Relaxed structures from a DFT study of a recoiling O atom in SiO2; α-quartz structure, bonded to 2 Si, 180-atom cell at 0 K, 43° from pointing at a bonded neighbour, on a line that passes 1.1 Å from the Si atom 1.2 Å ahead

They can include metastable forms, forms that only their symmetry keeps from distorting, and reference structures, such as a clean host or a free molecule. Many lattices were held, and may come from another functional. Learned potentials proposed many of the starting structures, and made any amorphous part.

A supercell after a recoil (120 O and 60 Si atoms), relaxed in r2SCAN:
180
Lattice="2.4538 -12.7503 5.4025 12.269 4.2501 -5.4025 -4.9076 8.5002 10.8049" pbc="T T T"
O 10.597 4.979 -2.974
O 8.679 3.164 -2.685
O 11.235 -1.213 -2.493
Si 7.184 -0.013 -1.937
Si 9.598 4.261 -1.926
Si 12.119 -0.022 -1.846
O 6.228 1.113 -1.284
O 11.127 1.115 -1.266
O 8.621 5.353 -1.238
O 8.217 -0.575 -0.823
O 10.505 3.591 -0.767
O 5.633 3.617 -0.703
Si 8.755 -1.955 -0.183
Si 11.107 -6.236 -0.067
Si 6.21 2.229 -0.112
Si 11.077 2.239 -0.105
Si 8.671 6.507 -0.1
O 10.236 -1.75 0.432
O 7.709 2.467 0.449
O 12.611 -6.032 0.488
O 5.257 -1.851 0.511
O 2.837 2.427 0.542
O 10.171 6.682 0.477
O 2.736 -2.482 1.047
O 7.792 -2.426 1.019
O 12.638 -2.513 1.149
O 5.285 1.692 1.106
O 10.13 1.74 1.111
O 7.685 6.09 1.112
O 10.14 -6.692 1.154
Si 6.318 -2.303 1.645
Si 13.616 -6.456 1.687
Si 11.135 -2.267 1.681
Si 3.815 1.927 1.732
Si 8.64 1.978 1.685
Si 6.202 6.261 1.728
Si 8.664 -6.467 1.776
Si 1.304 -2.255 1.754
O 5.958 -3.796 2.182
O 10.561 -3.657 2.273
O 8.1 0.593 2.305
O 5.706 4.842 2.323
O 8.111 9.062 2.33
O 8.099 -7.858 2.373
O 0.801 -3.651 2.4
O 3.281 0.55 2.383
O 3.899 -5.428 2.809
O 6.325 -1.228 2.86
O 11.116 -1.166 2.874
O 1.374 -1.149 2.938
O 3.871 3.046 2.897
O 8.648 3.09 2.865
O 6.22 7.345 2.937
O 8.712 -5.392 2.982
Si 4.935 -4.307 3.319
Si 7.16 -8.508 3.524
Si 9.698 -4.232 3.516
O 4.105 -2.9 3.538
Si 7.204 -0.03 3.5
Si 4.803 4.211 3.512
Si 9.615 4.229 3.481
Si 7.186 8.496 3.535
Si 2.366 -8.457 3.574
Si 2.291 0.025 3.554
O 1.355 1.232 4.093
O 8.688 5.412 4.08
O 6.283 9.691 4.133
O 6.212 -7.374 4.193
O 8.789 -3.072 4.164
O 6.267 1.112 4.16
O 3.846 5.326 4.166
O 1.612 -7.218 4.281
O 5.707 -4.818 4.637
O 10.694 -4.835 4.639
O 3.199 7.787 4.563
O 3.33 -9.129 4.683
O 3.217 -3.188 4.668
O 8.165 -0.579 4.683
O 5.756 3.636 4.685
O 8.131 7.914 4.717
O 0.735 -4.81 4.798
O 3.16 -0.505 4.818
O 0.679 3.682 4.768
Si 3.817 -10.528 5.316
Si 6.192 -6.208 5.327
Si 8.682 -1.962 5.331
Si 6.221 2.232 5.333
Si 1.28 2.291 5.321
Si 3.752 6.468 5.302
Si 8.664 6.495 5.284
Si 6.198 10.762 5.344
Si 1.387 -6.129 5.461
Si 3.6 -1.857 5.575
O 7.669 -5.985 5.948
O 5.164 -1.754 5.946
O 0.274 -1.735 5.934
O 0.282 6.76 5.92
O 10.119 -1.696 6.02
O 7.658 2.496 6.02
O 2.738 2.573 5.96
O 5.188 6.775 5.986
O 7.637 11.023 6.021
O 2.734 -5.7 6.253
O 2.799 -11.041 6.465
O 5.184 -6.618 6.52
O 7.647 -2.495 6.453
O 0.332 1.681 6.487
O 5.186 1.728 6.47
O 2.737 5.978 6.463
O 7.678 5.971 6.454
O 5.201 10.176 6.473
O 10.124 1.853 6.613
O 2.711 -2.222 6.869
Si 3.712 10.478 7.014
Si 6.188 -2.263 7.099
Si -1.145 1.927 7.09
Si 3.721 1.979 7.103
Si 1.272 6.217 7.09
Si 6.219 6.213 7.106
Si 11.092 -2.265 7.182
Si 1.138 -2.144 7.241
Si 8.644 2.062 7.228
Si 3.851 -6.168 7.349
O 5.662 -3.666 7.693
O -1.708 0.538 7.692
O 3.159 0.569 7.664
O 0.73 4.822 7.698
O 5.701 4.793 7.689
O 3.145 9.117 7.663
O 0.655 -3.559 7.844
O 8.137 0.669 7.868
O 1.484 -9.473 8.125
O 3.323 -7.515 8.085
O 6.274 -1.155 8.275
O -1.095 3.032 8.276
O 3.814 3.053 8.315
O 1.336 7.31 8.285
O 1.057 -0.98 8.358
O 8.674 3.21 8.382
Si 4.69 -4.418 8.765
Si 2.24 0.001 8.877
Si -0.181 4.216 8.893
Si 4.769 4.223 8.888
Si 2.287 -8.37 8.982
Si -0.279 -4.25 8.974
Si 7.161 0.001 8.972
O 3.709 -3.326 9.485
O -1.138 5.352 9.528
O 3.842 5.41 9.469
O 1.2 -7.358 9.624
O -1.275 -3.163 9.634
O 6.168 1.116 9.593
O 1.48 1.231 9.563
O 3.211 -0.758 9.919
O 0.676 -4.838 10.145
O -1.724 -0.62 10.067
O 0.784 3.674 10.075
O 5.702 3.657 10.085
O -1.581 7.889 10.057
O 8.071 -0.593 10.175
Si 3.723 -2.134 10.591
Si 1.355 2.317 10.734
Si -1.136 6.473 10.7
Si 1.229 -6.22 10.773
Si -1.214 -1.99 10.754
O 5.211 -1.855 11.173
O 0.3 -1.797 11.289
O -2.113 2.428 11.282
O 2.788 2.605 11.417
O 2.757 -2.537 11.831
O 0.354 1.706 11.85
O 0.31 -6.722 11.998
Si 1.294 -2.289 12.472
Si -1.119 1.939 12.462
O 0.766 -3.687 13.098
O -1.65 0.574 13.133
O 1.35 -1.166 13.645
O -1.114 -5.44 13.79
Si -0.119 -4.281 14.319
O -1.05 -3.127 14.944

A supercell after a recoil (120 O and 60 Si atoms), relaxed in r2SCAN:
180
Lattice="2.4538 -12.7503 5.4025 12.269 4.2501 -5.4025 -4.9076 8.5002 10.8049" pbc="T T T"
O 10.469 4.794 -3.188
O 11.098 -1.122 -2.493
O 8.699 3.019 -2.491
Si 7.112 -0.028 -1.907
Si 12.099 0.013 -1.927
Si 9.638 4.212 -1.919
O 13.409 -3.242 -1.311
O 6.203 1.184 -1.33
O 8.698 5.345 -1.264
O 11.231 1.185 -1.249
O 8.045 -0.628 -0.753
O 10.683 3.688 -0.805
O 5.68 3.683 -0.708
Si 6.221 2.266 -0.125
Si 11.21 2.327 -0.105
Si 8.67 6.477 -0.099
Si 8.445 -2.032 -0.015
O 12.543 -5.92 0.514
O 9.978 -1.78 0.517
O 7.717 2.457 0.452
O 10.147 6.661 0.529
O 5.176 -1.815 0.59
O 2.754 2.502 0.684
O 2.618 -2.599 0.833
O 10.128 -6.772 1.035
O 12.451 -2.5 1.032
O 7.496 -2.495 1.145
O 5.25 1.751 1.065
O 10.208 1.885 1.08
O 7.636 6.015 1.058
Si 1.273 -2.298 1.63
Si 8.671 -6.536 1.704
Si 13.477 -6.549 1.673
Si 10.98 -2.254 1.676
Si 8.712 2.038 1.669
Si 6.19 6.24 1.741
Si 3.829 1.929 1.792
Si 5.95 -2.414 1.982
O 8.204 -8.002 2.238
O 0.713 -3.687 2.243
O 10.522 -3.652 2.34
O 8.292 0.646 2.333
O 6.03 -4.033 2.41
O 3.3 0.547 2.4
O 5.752 4.848 2.44
O 8.218 9.124 2.432
O 1.39 -1.214 2.814
O 11.121 -1.131 2.838
O 8.676 3.186 2.815
O 6.236 -9.62 2.917
O 3.752 -5.275 2.877
O 4.486 -2.471 2.942
O 6.464 -1.12 2.918
O 6.273 7.388 2.885
O 8.787 -5.532 2.96
O 3.919 3.033 2.967
Si 7.254 -8.477 3.464
Si 9.646 -4.295 3.535
Si 4.687 -4.032 3.516
Si 2.341 -0.128 3.528
Si 7.367 0.01 3.506
Si 9.618 4.279 3.534
Si 7.212 8.522 3.548
Si 2.297 -8.46 3.557
Si 4.832 4.202 3.596
O 6.387 -7.224 3.959
O 1.368 1.042 4.124
O 8.659 5.429 4.148
O 6.225 9.681 4.119
O 8.712 -3.174 4.219
O 6.501 1.212 4.204
O 3.824 5.328 4.191
O 0.782 -4.902 4.604
O 0.816 3.561 4.632
O 3.176 7.776 4.633
O 10.665 -4.866 4.667
O 3.164 -0.764 4.738
O 8.352 -0.564 4.676
O 5.622 -4.797 4.77
O 3.515 -3.607 4.752
O 5.745 3.661 4.817
O 8.068 7.911 4.777
O 3.292 -8.852 4.997
Si 1.149 -6.318 5.233
Si 6.187 -6.2 5.202
Si 8.756 -1.984 5.307
Si 1.337 2.167 5.284
Si 6.143 10.762 5.327
Si 3.792 -10.507 5.401
Si 3.696 -2.161 5.385
Si 6.302 2.256 5.411
Si 3.78 6.423 5.358
Si 8.624 6.506 5.362
O 2.674 -6.351 5.797
O 5.247 -1.823 5.839
O 0.373 6.709 5.84
O 10.241 -1.829 5.921
O 0.409 -1.685 5.93
O 2.826 2.428 5.859
O 5.223 6.806 5.939
O 7.574 11.079 5.964
O 7.556 -6.039 6.055
Si 3.645 -7.541 6.223
O 5.158 -7.081 6.179
O 7.704 2.578 6.178
O 2.681 -11.025 6.424
O 7.754 -2.38 6.53
O 10.173 1.648 6.485
O 0.348 1.735 6.496
O 5.252 1.675 6.506
O 2.787 6.01 6.54
O 7.638 5.975 6.541
O 5.175 10.148 6.477
O 2.86 -2.268 6.808
Si 6.245 -2.172 7.016
Si 11.203 -2.266 7.139
Si -1.121 1.983 7.134
Si 3.765 1.951 7.091
Si 1.278 6.217 7.098
Si 3.729 10.431 7.127
Si 1.311 -2.169 7.196
Si 8.761 1.913 7.204
Si 6.169 6.259 7.151
O 3.257 -8.175 7.632
O 0.765 -3.612 7.709
O 3.16 0.595 7.724
O 0.798 4.798 7.683
O 3.129 9.044 7.676
O 5.771 -3.599 7.758
O 8.193 0.52 7.788
O -1.632 0.62 7.828
O 5.563 4.901 7.763
O 1.237 7.351 8.246
O 1.302 -9.764 8.315
O 6.183 -1.115 8.256
O -1.107 3.132 8.273
O 3.778 3.077 8.255
O 1.204 -1.083 8.41
O 9.021 2.91 8.481
Si 2.301 -8.628 8.882
Si -0.168 -4.262 8.861
Si 7.147 0.015 8.918
Si 2.218 0.071 8.928
Si -0.164 4.292 8.896
Si 4.62 4.281 8.933
Si 5.082 -3.846 9.132
O -1.074 5.523 9.399
O 1.434 -7.399 9.461
O -1.073 -3.107 9.534
O 6.258 1.243 9.465
O 3.802 -3.068 9.589
O 1.347 1.253 9.576
O 3.628 5.367 9.568
O 0.806 -4.915 9.989
O -1.792 -0.632 10.146
O 3.232 -0.54 10.057
O 0.72 3.725 10.125
O 5.599 3.71 10.1
O -1.675 7.982 10.13
O 7.971 -0.61 10.159
Si 1.338 -6.289 10.649
Si -1.159 -2.005 10.705
Si 6.165 2.321 10.678
Si -1.142 6.527 10.69
Si 3.726 -1.878 10.762
Si 1.282 2.358 10.776
O 5.251 -1.78 11.289
O 0.305 -1.716 11.335
O -2.169 2.426 11.371
O 2.774 2.538 11.371
O 0.393 -6.77 11.875
O 2.762 -2.416 11.917
O 0.297 1.765 11.911
Si 1.277 -2.208 12.529
Si -1.136 2.09 12.579
O 0.801 -3.627 13.124
O -1.613 0.677 13.305
O -1.056 -5.349 13.68
Si -0.119 -4.2 14.324
O -1.027 -2.942 14.906
